Relaxed point defects in Sr2ZnS3 (Pnma)

Each is one defect in a periodic cell, named by the atoms that it adds and removes. Nearby atoms may have rearranged, and its site needn't be the most stable one. Unless it was free, the lattice is the bulk crystal's, which may come from another functional.

Na in place of one Zn atom (NaS48Sr32Zn15, charge +1), relaxed in r2SCAN:
96
Lattice="8.4805 -8.1443 0 8.4805 8.1443 0 0 0 16.4377" pbc="T T T"
Sr 6.494 -5.112 0.651
Sr 6.426 -1.027 0.706
Sr 14.974 -1.001 0.653
Sr 6.426 3.059 0.706
S 9.558 -5.081 1.219
S 1.076 -1.026 1.219
S 9.559 -1.003 1.182
S 9.559 3.04 1.183
S 4.306 -3.063 1.637
S 12.787 -3.047 1.637
S 12.827 1.017 1.616
S 4.275 1.017 1.685
Zn 11.646 -1.007 2.194
Zn 11.647 3.041 2.195
Zn 11.634 -5.06 2.261
Zn 3.152 -1.05 2.26
Sr 9.13 -3.03 3.537
Sr 9.138 1.017 3.521
Sr 9.129 5.066 3.537
Sr 9.159 -7.127 3.586
S 6.948 -5.108 3.741
S 6.892 -1.001 3.735
S 15.428 -1.002 3.741
S 6.892 3.036 3.736
S 11.137 -5.067 4.55
S 2.657 -1.044 4.549
S 11.163 -1.009 4.48
S 11.162 3.044 4.481
Sr 4.894 -3.058 4.68
Sr 13.374 -3.051 4.68
Sr 4.851 1.018 4.722
Sr 13.377 1.018 4.651
Zn 7.357 -5.069 6.042
Zn 7.312 -0.987 6.026
Zn 15.837 -1.04 6.042
Zn 7.311 3.023 6.027
S 8.484 -3.006 6.549
S 8.5 1.018 6.574
S 8.483 5.042 6.551
S 8.48 -7.126 6.743
S 13.724 -1.065 6.995
S 13.724 3.104 6.995
S 5.215 -0.915 7.088
S 5.214 2.956 7.089
Sr 10.618 -0.999 7.511
Sr 10.618 3.034 7.512
Sr 10.551 -4.996 7.595
Sr 2.071 -1.114 7.596
Sr 14.458 1.021 8.807
Sr 6.213 -2.966 8.897
Sr 6.456 1.021 8.928
Sr 6.214 5.005 8.897
S 11.666 -3.007 9.427
S 11.622 1.017 9.41
S 11.665 5.043 9.429
Na 8.791 -7.127 9.758
S 8.294 -4.709 9.76
S 8.294 6.744 9.762
S 8.442 -0.954 9.887
S 8.442 2.991 9.888
S 2.853 1.018 9.994
Zn 9.57 -2.947 10.444
Zn 9.571 4.984 10.444
Zn 9.56 1.019 10.476
Sr 3.702 -1.184 11.813
Sr 12.094 -0.99 11.775
S 14.383 1.019 11.849
Sr 12.095 3.026 11.776
Sr 3.704 3.222 11.809
S 1.82 1.02 11.891
S 5.813 1.018 11.94
S 5.842 -3.08 11.989
S 5.842 5.118 11.989
S 10.086 -3.015 12.748
S 10.087 5.052 12.749
Sr 7.888 -5.023 12.755
S 10.078 1.019 12.757
Sr 7.888 7.059 12.754
Sr 7.843 -1.003 12.951
Sr 7.843 3.039 12.95
Zn 5.343 1.018 14.228
Zn 13.967 1.019 14.173
Zn 5.38 -3.074 14.28
Zn 5.379 5.11 14.28
S 4.181 -1.014 14.806
S 12.782 -0.97 14.81
S 4.18 3.05 14.804
S 12.781 3.007 14.81
S 7.667 -7.129 15.051
S 7.46 -3.046 15.27
S 7.408 1.017 15.271
S 7.458 5.078 15.27
Sr 10.565 -3.037 15.773
Sr 10.609 1.018 15.767
Sr 10.565 5.078 15.774
Sr 2.177 1.018 15.919

Na in place of one Zn atom (NaS96Sr64Zn31, charge -1), relaxed in r2SCAN:
192
Lattice="16.9611 0 0 8.4805 16.2886 0 8.4805 0 16.4377" pbc="T T T"
Sr 6.412 3.052 0.69
Sr 14.901 3.06 0.699
Sr 6.415 7.124 0.691
Sr 14.895 7.127 0.69
Sr 6.414 11.199 0.691
Sr 14.894 11.201 0.692
Sr 14.892 15.273 0.691
Sr 23.382 15.265 0.698
S 9.549 3.063 1.186
S 18.023 3.055 1.193
S 9.549 7.122 1.173
S 18.026 7.13 1.18
S 9.544 11.193 1.179
S 18.028 11.202 1.172
S 9.543 15.27 1.193
S 18.032 15.261 1.188
S 4.279 1.016 1.649
S 4.282 5.089 1.637
S 12.771 5.091 1.642
S 12.767 9.162 1.63
S 21.247 9.16 1.63
S 12.762 13.233 1.637
S 21.252 13.23 1.642
S 12.782 1.017 1.651
Zn 3.143 3.05 2.214
Zn 11.631 3.051 2.201
Zn 11.63 7.124 2.197
Zn 20.108 7.125 2.201
Zn 11.625 11.194 2.199
Zn 20.107 11.195 2.195
Zn 11.623 15.268 2.217
Zn 20.115 15.269 2.204
Sr 9.161 1.016 3.521
Sr 9.159 5.088 3.522
Sr 17.634 5.092 3.536
Sr 9.155 9.156 3.522
Sr 17.635 9.165 3.522
Sr 9.153 13.229 3.534
Sr 17.639 13.235 3.522
Sr 17.637 1.017 3.554
S 6.941 3.049 3.705
S 15.423 3.049 3.733
S 6.936 7.119 3.71
S 15.411 7.135 3.703
S 15.416 11.203 3.709
S 23.892 11.186 3.703
S 15.421 15.271 3.706
S 23.903 15.273 3.732
S 11.177 3.055 4.498
S 19.652 3.054 4.512
S 11.177 7.125 4.492
S 19.657 7.13 4.497
S 11.176 11.191 4.496
S 19.656 11.196 4.492
S 11.171 15.267 4.513
S 19.657 15.266 4.5
Sr 4.914 1.017 4.703
Sr 13.398 1.017 4.699
Sr 13.4 5.089 4.688
Sr 21.875 5.084 4.687
Sr 13.394 9.168 4.678
Sr 21.875 9.154 4.678
Sr 13.393 13.238 4.687
Sr 21.88 13.233 4.687
Zn 7.404 3.058 6.003
Zn 15.869 3.069 6.045
Zn 7.391 7.114 6.01
Zn 15.865 7.137 6.004
Zn 15.869 11.206 6.008
Zn 24.345 11.187 6.003
Zn 15.884 15.262 6.003
Zn 24.35 15.255 6.042
S 8.54 1.017 6.565
S 16.998 1.018 6.626
S 8.545 5.09 6.576
S 17.01 5.117 6.553
S 8.525 9.149 6.569
S 17.006 9.174 6.569
S 17.024 13.231 6.576
S 25.49 13.207 6.551
S 5.327 3.077 7.007
S 13.773 3.063 7.036
S 22.268 7.117 7.027
S 13.774 7.161 7.01
S 13.787 11.207 7.027
S 22.254 11.162 7.009
S 13.808 15.246 7.007
S 22.253 15.261 7.035
Sr 10.657 3.051 7.527
Sr 10.656 7.123 7.521
Sr 19.126 7.137 7.527
Sr 10.644 11.186 7.528
Sr 19.136 11.201 7.521
Sr 19.138 15.274 7.528
Sr 19.152 3.052 7.581
Sr 27.633 15.272 7.58
Sr 6.258 1.018 8.899
Sr 14.764 1.018 8.909
Sr 14.732 5.139 8.915
Sr 23.233 5.077 8.917
Sr 23.243 9.145 8.909
Sr 14.761 9.179 8.91
Sr 14.754 13.248 8.917
Sr 23.209 13.184 8.914
S 11.642 1.018 9.405
S 20.294 1.017 9.36
S 11.632 5.092 9.404
S 20.115 5.13 9.41
S 11.64 9.147 9.404
S 20.123 9.177 9.403
S 20.111 13.234 9.404
S 28.596 13.195 9.41
S 16.78 3.274 9.802
S 16.884 7.199 9.847
S 25.365 11.127 9.847
S 25.255 15.048 9.8
S 8.417 3.051 9.852
S 25.368 7.106 9.851
S 16.889 11.218 9.852
S 16.897 15.276 9.852
Na 17.911 1.011 10.343
Zn 9.555 1.021 10.424
Zn 9.549 5.082 10.423
Zn 17.996 5.146 10.401
Zn 26.51 9.134 10.42
Zn 18.036 9.188 10.42
Zn 18.027 13.246 10.422
Zn 26.478 13.184 10.401
Sr 20.483 3.017 11.75
Sr 12.042 3.056 11.755
Sr 12.027 7.128 11.761
Sr 20.505 7.123 11.752
Sr 12.023 11.205 11.752
Sr 20.507 11.2 11.761
Sr 20.522 15.272 11.755
Sr 28.967 15.31 11.752
S 14.265 1.02 11.94
S 22.726 5.086 11.945
S 14.242 9.174 11.946
S 22.723 9.156 11.946
S 14.247 13.242 11.945
S 22.75 1.021 11.972
S 14.231 5.11 11.96
S 22.709 13.218 11.961
S 10.013 1.021 12.721
S 10.009 5.088 12.72
S 18.493 5.124 12.714
S 26.966 9.148 12.722
S 18.487 9.179 12.723
S 18.488 13.241 12.72
S 26.973 13.205 12.714
S 18.536 1.018 12.876
Sr 16.307 3.059 12.888
Sr 24.747 3.053 12.915
Sr 16.267 7.134 12.902
Sr 24.745 7.119 12.908
Sr 16.266 11.209 12.908
Sr 24.748 11.194 12.902
Sr 16.266 15.276 12.915
Sr 24.786 15.268 12.889
Zn 13.8 1.021 14.24
Zn 13.8 5.093 14.246
Zn 22.29 5.089 14.242
Zn 13.793 9.167 14.243
Zn 22.274 9.167 14.243
Zn 22.28 13.239 14.247
Zn 30.771 13.244 14.243
Zn 22.285 1.023 14.256
S 12.648 3.058 14.809
S 21.169 3.068 14.836
S 12.655 7.133 14.82
S 21.147 7.127 14.811
S 21.135 11.197 14.821
S 29.627 11.203 14.811
S 21.128 15.271 14.809
S 29.651 15.263 14.837
S 15.856 1.018 15.278
S 24.377 1.019 15.28
S 15.883 5.094 15.262
S 24.377 5.098 15.263
S 15.882 9.162 15.256
S 24.362 9.165 15.256
S 15.897 13.228 15.263
S 24.363 13.233 15.262
Sr 19.013 5.081 15.729
Sr 27.489 5.088 15.748
Sr 19.011 9.16 15.741
Sr 27.491 9.165 15.741
Sr 19.008 13.238 15.748
Sr 27.494 13.245 15.73
Sr 10.528 1.018 15.755
Sr 19.025 1.019 15.758
